Relaxed structures from a DFT study of Al(iPr-amd)(CH3) adsorbed on Al/Ni-terminated NiAl(110)

They can include metastable forms and reference structures, such as a clean host or a free molecule. Learned potentials proposed many of the starting structures, and made any amorphous part.

A slab (Al57C9H20N2Ni56), relaxed in rev-vdW-DF2 with the first 56 atoms held:
144
Lattice="14.112 0 0 -4.704 11.6418 0 0 0 25" pbc="T T F"
Ni 0 0 6
Ni 7.056 0 6
Al 4.704 0.832 6
Al 11.76 0.832 6
Ni 2.352 1.663 6
Ni 9.408 1.663 6
Al 0 2.495 6
Al 7.056 2.495 6
Ni 4.704 3.326 6
Ni 11.76 3.326 6
Al 2.352 4.158 6
Al 9.408 4.158 6
Ni 0 4.989 6
Ni 7.056 4.989 6
Al -2.352 5.821 6
Al 4.704 5.821 6
Ni 2.352 6.652 6
Ni 9.408 6.652 6
Al 0 7.484 6
Al 7.056 7.484 6
Ni -2.352 8.316 6
Ni 4.704 8.316 6
Al 2.352 9.147 6
Al 9.408 9.147 6
Ni 0 9.979 6
Ni 7.056 9.979 6
Al -2.352 10.81 6
Al 4.704 10.81 6
Ni 3.528 0 8.037
Ni 10.584 0 8.037
Al 1.176 0.832 8.037
Al 8.232 0.832 8.037
Ni 5.88 1.663 8.037
Ni 12.936 1.663 8.037
Al 3.528 2.495 8.037
Al 10.584 2.495 8.037
Ni 1.176 3.326 8.037
Ni 8.232 3.326 8.037
Al -1.176 4.158 8.037
Al 5.88 4.158 8.037
Ni 3.528 4.989 8.037
Ni 10.584 4.989 8.037
Al 1.176 5.821 8.037
Al 8.232 5.821 8.037
Ni -1.176 6.652 8.037
Ni 5.88 6.652 8.037
Al 3.528 7.484 8.037
Al 10.584 7.484 8.037
Ni 1.176 8.316 8.037
Ni 8.232 8.316 8.037
Al -1.176 9.147 8.037
Al 5.88 9.147 8.037
Ni -3.528 9.979 8.037
Ni 3.528 9.979 8.037
Al 1.176 10.81 8.037
Al 8.232 10.81 8.037
Ni 0.002 0.003 10.034
Ni 2.354 1.665 10.046
Ni 9.415 1.663 10.04
Ni 4.704 3.326 10.046
Ni 11.759 3.324 10.046
Ni -0.001 4.987 10.04
Ni 7.051 4.987 10.038
Ni 2.349 6.656 10.04
Ni 9.412 6.653 10.034
Ni -2.352 8.318 10.04
Ni -0.002 9.975 10.043
Al 4.705 0.831 10.071
Al 11.762 0.83 10.072
Al 0.001 2.495 10.075
Al 7.057 2.493 10.07
Al 2.353 4.16 10.078
Al 9.408 4.157 10.075
Al -2.352 5.819 10.075
Al 4.699 5.824 10.064
Al -0.005 7.481 10.071
Al 7.054 7.481 10.07
Ni 4.718 8.343 10.075
Al 2.351 9.143 10.065
Al 9.406 9.15 10.066
Ni 7.032 9.965 10.075
Al -2.35 10.813 10.073
Al 4.707 10.813 10.067
Ni 2.361 11.625 10.054
Ni 3.53 0.004 12.001
Ni 5.875 1.67 11.993
Ni 12.937 1.669 12.001
Ni 1.176 3.323 12.002
Ni 8.232 3.325 12
Ni 3.534 4.998 12.006
Ni 10.584 4.986 12
Ni -1.176 6.651 12.001
Ni 5.883 6.652 11.982
Ni 1.165 8.312 11.992
Ni 8.223 8.312 11.985
Ni -3.529 9.977 11.991
Ni 3.532 9.998 12.032
Ni 5.872 11.628 11.993
Al 3.533 7.491 12.143
Al 8.24 10.82 12.142
Al 1.175 0.829 12.198
Al 8.226 0.844 12.166
Al 3.527 2.499 12.198
Al 10.583 2.487 12.198
Al -1.175 4.159 12.199
Al 5.883 4.161 12.195
Al 1.177 5.814 12.181
Al 8.233 5.819 12.179
Al 10.584 7.482 12.182
Al -1.184 9.149 12.191
Al 1.174 10.816 12.176
Al 5.892 9.121 12.487
Al 3.864 10.127 14.376
H 1.236 8.111 14.54
H 8.327 8.472 14.555
N 5.705 9.291 14.643
H 7.143 10.761 14.63
H 6.628 6.758 14.957
C 5.09 8.194 15.261
N 3.793 8.376 15.315
C 6.882 9.932 15.316
H 6.839 0.074 15.414
H 2.946 6.447 15.357
H 8.426 0.847 15.471
C 8.119 9.047 15.472
C 1.416 7.95 15.616
C 3.204 11.526 15.606
H 5.13 6.091 15.662
C 5.812 6.952 15.667
H 8.995 9.687 15.658
C 2.823 7.421 15.873
H 0.664 7.232 15.973
H 1.264 8.907 16.14
H 8.03 8.351 16.317
H 5.69 11.3 16.541
H 6.245 7.048 16.675
C 6.483 10.551 16.657
H 3.309 11.224 16.661
H 7.357 11.043 17.108
C 3.048 7.237 17.378
H 6.132 9.779 17.362
H 4.033 6.814 17.612
H 2.284 6.559 17.784
H 2.956 8.207 17.891

A slab (Al57C9H20N2Ni56), relaxed in rev-vdW-DF2 with the first 56 atoms held:
144
Lattice="14.112 0 0 -4.704 11.6418 0 0 0 25" pbc="T T F"
Ni 0 0 6
Ni 7.056 0 6
Al 4.704 0.832 6
Al 11.76 0.832 6
Ni 2.352 1.663 6
Ni 9.408 1.663 6
Al 0 2.495 6
Al 7.056 2.495 6
Ni 4.704 3.326 6
Ni 11.76 3.326 6
Al 2.352 4.158 6
Al 9.408 4.158 6
Ni 0 4.989 6
Ni 7.056 4.989 6
Al -2.352 5.821 6
Al 4.704 5.821 6
Ni 2.352 6.652 6
Ni 9.408 6.652 6
Al 0 7.484 6
Al 7.056 7.484 6
Ni -2.352 8.316 6
Ni 4.704 8.316 6
Al 2.352 9.147 6
Al 9.408 9.147 6
Ni 0 9.979 6
Ni 7.056 9.979 6
Al -2.352 10.81 6
Al 4.704 10.81 6
Ni 3.528 0 8.037
Ni 10.584 0 8.037
Al 1.176 0.832 8.037
Al 8.232 0.832 8.037
Ni 5.88 1.663 8.037
Ni 12.936 1.663 8.037
Al 3.528 2.495 8.037
Al 10.584 2.495 8.037
Ni 1.176 3.326 8.037
Ni 8.232 3.326 8.037
Al -1.176 4.158 8.037
Al 5.88 4.158 8.037
Ni 3.528 4.989 8.037
Ni 10.584 4.989 8.037
Al 1.176 5.821 8.037
Al 8.232 5.821 8.037
Ni -1.176 6.652 8.037
Ni 5.88 6.652 8.037
Al 3.528 7.484 8.037
Al 10.584 7.484 8.037
Ni 1.176 8.316 8.037
Ni 8.232 8.316 8.037
Al -1.176 9.147 8.037
Al 5.88 9.147 8.037
Ni -3.528 9.979 8.037
Ni 3.528 9.979 8.037
Al 1.176 10.81 8.037
Al 8.232 10.81 8.037
Ni 0.002 0.007 10.04
Ni 2.353 1.665 10.045
Ni 9.426 1.654 10.045
Ni 4.701 3.326 10.042
Ni 11.767 3.327 10.046
Ni -0.003 4.991 10.044
Ni 7.053 4.987 10.035
Ni 2.347 6.652 10.036
Ni 9.412 6.66 10.034
Ni -2.354 8.319 10.045
Ni -0.004 9.979 10.044
Ni 2.348 11.636 10.04
Al 4.702 0.832 10.073
Al 11.766 0.831 10.071
Al 0.006 2.5 10.072
Al 7.057 2.495 10.069
Al 2.35 4.159 10.076
Al 9.412 4.16 10.068
Al -2.352 5.822 10.076
Al 4.698 5.823 10.065
Al -0.003 7.485 10.076
Al 7.054 7.487 10.072
Ni 4.718 8.332 10.071
Al 2.346 9.142 10.066
Al 9.404 9.155 10.065
Ni 7.025 9.977 10.082
Al -2.353 10.813 10.076
Al 4.701 10.808 10.068
Ni 3.527 0.005 12.001
Ni 10.559 0.004 12.041
Ni 5.882 1.662 11.995
Ni 12.951 1.682 11.992
Ni 1.177 3.33 12.004
Ni 8.23 3.337 11.989
Ni 3.531 4.99 11.999
Ni 10.583 4.989 12.002
Ni -1.18 6.656 12.003
Ni 5.876 6.652 11.983
Ni 1.169 8.321 12.004
Ni 8.225 8.322 11.983
Ni -3.533 9.979 11.998
Ni 3.518 9.976 11.981
Al 8.237 0.841 12.142
Al 8.232 10.82 12.145
Al 1.178 0.833 12.202
Al 3.529 2.497 12.199
Al 10.579 2.501 12.175
Al -1.175 4.166 12.203
Al 5.88 4.157 12.186
Al 1.176 5.824 12.197
Al 8.235 5.825 12.17
Al 3.514 7.48 12.151
Al 10.577 7.486 12.193
Al -1.181 9.151 12.199
Al 1.17 10.81 12.189
Al 5.87 9.129 12.474
H 7.837 8.584 14.443
Al 5.838 11.385 14.396
H 6.25 6.596 14.636
N 5.926 9.338 14.613
H 7.477 1.179 14.665
H 4.115 7.352 15.046
C 7.047 8.548 15.224
C 4.691 9.402 15.272
H 12.565 1.015 15.401
N 4.276 10.642 15.355
H 11.087 1.975 15.508
C 6.757 7.072 15.49
H 2.178 10.522 15.476
C 11.489 0.954 15.633
H 7.715 6.549 15.634
C 7.526 0.924 15.735
C 3.904 8.204 15.705
H 2.828 8.425 15.669
C 3.008 11.07 15.964
H 6.583 1.263 16.187
H 8.355 1.491 16.189
H 7.955 10.248 16.258
H 6.157 6.919 16.398
C 7.587 9.237 16.476
H 11.369 0.672 16.691
H 4.162 7.906 16.733
H 8.423 8.652 16.888
H 6.811 9.312 17.257
C 3.006 10.778 17.469
H 3.09 9.708 17.696
H 2.071 11.145 17.914
H 3.846 11.302 17.951

A slab (Al57C9H20N2Ni56), relaxed in rev-vdW-DF2 with the first 56 atoms held:
144
Lattice="14.112 0 0 -4.704 11.6418 0 0 0 25" pbc="T T F"
Ni 0 0 6
Ni 7.056 0 6
Al 4.704 0.832 6
Al 11.76 0.832 6
Ni 2.352 1.663 6
Ni 9.408 1.663 6
Al 0 2.495 6
Al 7.056 2.495 6
Ni 4.704 3.326 6
Ni 11.76 3.326 6
Al 2.352 4.158 6
Al 9.408 4.158 6
Ni 0 4.989 6
Ni 7.056 4.989 6
Al -2.352 5.821 6
Al 4.704 5.821 6
Ni 2.352 6.652 6
Ni 9.408 6.652 6
Al 0 7.484 6
Al 7.056 7.484 6
Ni -2.352 8.316 6
Ni 4.704 8.316 6
Al 2.352 9.147 6
Al 9.408 9.147 6
Ni 0 9.979 6
Ni 7.056 9.979 6
Al -2.352 10.81 6
Al 4.704 10.81 6
Ni 3.528 0 8.037
Ni 10.584 0 8.037
Al 1.176 0.832 8.037
Al 8.232 0.832 8.037
Ni 5.88 1.663 8.037
Ni 12.936 1.663 8.037
Al 3.528 2.495 8.037
Al 10.584 2.495 8.037
Ni 1.176 3.326 8.037
Ni 8.232 3.326 8.037
Al -1.176 4.158 8.037
Al 5.88 4.158 8.037
Ni 3.528 4.989 8.037
Ni 10.584 4.989 8.037
Al 1.176 5.821 8.037
Al 8.232 5.821 8.037
Ni -1.176 6.652 8.037
Ni 5.88 6.652 8.037
Al 3.528 7.484 8.037
Al 10.584 7.484 8.037
Ni 1.176 8.316 8.037
Ni 8.232 8.316 8.037
Al -1.176 9.147 8.037
Al 5.88 9.147 8.037
Ni -3.528 9.979 8.037
Ni 3.528 9.979 8.037
Al 1.176 10.81 8.037
Al 8.232 10.81 8.037
Ni 2.357 1.665 10.049
Ni 9.408 1.667 10.041
Ni 11.76 3.325 10.045
Ni 0 4.989 10.04
Ni 2.354 6.651 10.045
Ni 9.412 6.655 10.033
Ni -2.35 8.316 10.044
Ni 4.702 8.318 10.041
Ni -0.005 9.98 10.042
Ni 7.055 9.979 10.043
Ni 9.404 11.64 10.037
Ni 7.042 0.017 10.059
Al 4.698 0.831 10.067
Al 11.758 0.831 10.074
Al -0.001 2.494 10.072
Al 7.057 2.498 10.071
Ni 4.716 3.321 10.055
Al 2.354 4.159 10.069
Al 9.411 4.159 10.073
Ni 7.048 4.978 10.058
Al -2.35 5.821 10.075
Al 4.704 5.82 10.07
Al 0.001 7.485 10.076
Al 7.055 7.483 10.073
Al 2.349 9.149 10.071
Al 9.408 9.147 10.073
Al -2.354 10.809 10.075
Al 4.701 10.812 10.071
Ni 3.524 0.001 12.002
Ni 5.877 1.662 12.041
Ni 12.933 1.663 11.996
Ni 1.182 3.322 11.994
Ni 8.233 3.327 11.996
Ni 3.526 4.998 11.991
Ni 10.59 4.989 12.001
Ni 5.877 6.64 11.999
Ni -1.174 6.651 12.001
Ni 1.176 8.318 12.002
Ni 8.233 8.319 11.995
Ni -3.531 9.974 12.001
Ni 3.529 9.975 11.993
Ni 5.877 11.64 11.999
Al 1.166 0.823 12.166
Al 8.235 0.828 12.177
Al 3.538 2.507 12.187
Al 10.584 2.494 12.201
Al -1.173 4.156 12.196
Al 1.177 5.821 12.196
Al 8.243 5.828 12.151
Al 3.528 7.485 12.201
Al 10.584 7.482 12.2
Al -1.177 9.146 12.198
Al 5.879 9.143 12.193
Al 1.177 10.805 12.179
Al 8.23 10.811 12.2
Al 5.862 4.154 12.269
Al 5.859 1.87 14.43
H 1.598 2.524 14.646
H 7.919 4.431 14.579
H 2.901 0.255 14.83
H 6.286 6.402 14.802
N 6.087 3.708 15.094
H 7.893 0.491 15.323
C 7.241 4.544 15.45
H 1.716 11.157 15.381
C 6.813 0.534 15.539
N 4.289 2.48 15.452
H 7.903 6.601 15.506
C 6.958 6.043 15.597
C 1.812 2.707 15.71
C 4.932 3.601 15.79
H 1.889 3.796 15.84
C 2.987 0.477 15.906
C 3.092 1.983 16.139
H 0.954 2.345 16.297
H 4.119 5.509 16.277
H -0.831 11.595 16.294
H 2.095 0.072 16.405
H 8.272 2.93 16.495
H 6.688 0.782 16.608
H 6.52 6.299 16.572
C 7.995 3.981 16.66
C 4.434 4.592 16.799
H 8.916 4.558 16.83
H 3.23 2.145 17.226
H 3.579 4.201 17.358
H 5.225 4.867 17.507
H 7.386 4.036 17.576

A slab (Al57C9H20N2Ni56), relaxed in rev-vdW-DF2 with the first 56 atoms held:
144
Lattice="14.112 0 0 -4.704 11.6418 0 0 0 25" pbc="T T F"
Ni 0 0 6
Ni 7.056 0 6
Al 4.704 0.832 6
Al 11.76 0.832 6
Ni 2.352 1.663 6
Ni 9.408 1.663 6
Al 0 2.495 6
Al 7.056 2.495 6
Ni 4.704 3.326 6
Ni 11.76 3.326 6
Al 2.352 4.158 6
Al 9.408 4.158 6
Ni 0 4.989 6
Ni 7.056 4.989 6
Al -2.352 5.821 6
Al 4.704 5.821 6
Ni 2.352 6.652 6
Ni 9.408 6.652 6
Al 0 7.484 6
Al 7.056 7.484 6
Ni -2.352 8.316 6
Ni 4.704 8.316 6
Al 2.352 9.147 6
Al 9.408 9.147 6
Ni 0 9.979 6
Ni 7.056 9.979 6
Al -2.352 10.81 6
Al 4.704 10.81 6
Ni 3.528 0 8.037
Ni 10.584 0 8.037
Al 1.176 0.832 8.037
Al 8.232 0.832 8.037
Ni 5.88 1.663 8.037
Ni 12.936 1.663 8.037
Al 3.528 2.495 8.037
Al 10.584 2.495 8.037
Ni 1.176 3.326 8.037
Ni 8.232 3.326 8.037
Al -1.176 4.158 8.037
Al 5.88 4.158 8.037
Ni 3.528 4.989 8.037
Ni 10.584 4.989 8.037
Al 1.176 5.821 8.037
Al 8.232 5.821 8.037
Ni -1.176 6.652 8.037
Ni 5.88 6.652 8.037
Al 3.528 7.484 8.037
Al 10.584 7.484 8.037
Ni 1.176 8.316 8.037
Ni 8.232 8.316 8.037
Al -1.176 9.147 8.037
Al 5.88 9.147 8.037
Ni -3.528 9.979 8.037
Ni 3.528 9.979 8.037
Al 1.176 10.81 8.037
Al 8.232 10.81 8.037
Ni 2.351 1.658 10.039
Ni 9.402 1.663 10.043
Ni 11.764 3.329 10.036
Ni -0.003 4.986 10.041
Ni 7.058 4.985 10.043
Ni 2.354 6.651 10.036
Ni 9.405 6.652 10.044
Ni -2.356 8.316 10.032
Ni 4.709 8.32 10.039
Ni 7.054 9.979 10.044
Ni -4.702 11.64 10.047
Al 4.703 0.831 10.059
Al 11.761 0.83 10.074
Al -0.001 2.491 10.07
Al 7.053 2.489 10.08
Ni 4.717 3.317 10.051
Al 2.351 4.161 10.068
Al 9.41 4.16 10.07
Al -2.354 5.822 10.073
Al 4.709 5.821 10.069
Al -0.002 7.486 10.063
Al 7.057 7.481 10.078
Al 2.358 9.15 10.073
Al 9.406 9.147 10.076
Ni 0.024 10 10.075
Al -2.348 10.81 10.077
Al 4.699 10.813 10.065
Ni 2.32 11.637 10.074
Ni 3.565 0.021 12.002
Ni 12.943 1.663 11.998
Ni 1.167 3.325 11.992
Ni 8.245 3.328 11.993
Ni 3.532 5.003 11.99
Ni 10.586 4.991 12
Ni 5.882 6.642 12.004
Ni -1.172 6.652 11.993
Ni 1.185 8.315 11.98
Ni 8.231 8.313 12.002
Ni -3.533 9.98 12.001
Ni 3.533 9.975 11.996
Ni 5.872 11.637 11.996
Al 8.215 0.823 12.15
Ni 5.826 1.632 12.054
Al 3.505 2.524 12.142
Al -1.186 9.147 12.133
Al 1.185 0.827 12.194
Al 10.598 2.493 12.16
Al 5.881 4.145 12.189
Al -1.179 4.159 12.199
Al 1.178 5.816 12.179
Al 8.234 5.819 12.198
Al 3.536 7.487 12.186
Al 10.587 7.485 12.198
Al 5.88 9.143 12.197
Al 8.229 10.811 12.197
Al 1.216 10.762 12.515
Al 5.172 1.236 14.334
H 1.32 8.229 14.54
H -0.741 9.793 14.534
H 9.025 2.621 14.648
N 0.963 10.929 14.689
H 9.554 1.029 15.242
H 2.782 1.691 15.277
H 3.758 3.166 15.313
C 0.078 9.872 15.277
C 0.701 8.482 15.416
H 3.339 9.701 15.4
N 6.806 1.045 15.451
C 9.124 1.994 15.549
C 3.793 2.076 15.484
H 6.96 3.739 15.545
H -0.103 7.733 15.472
C 2.043 11.379 15.456
C 3.023 10.469 16.123
C 7.765 1.844 16.231
H 9.833 2.489 16.229
H 1.313 8.382 16.324
C 7.139 3.212 16.496
H 3.906 11.014 16.471
H -1.143 11.251 16.455
H 4.012 1.913 16.552
C -0.562 10.329 16.588
H 6.183 3.123 17.031
H -1.242 9.545 16.954
H 2.569 9.953 16.982
H 7.821 3.828 17.099
H 7.907 1.33 17.199
H 0.195 10.505 17.369
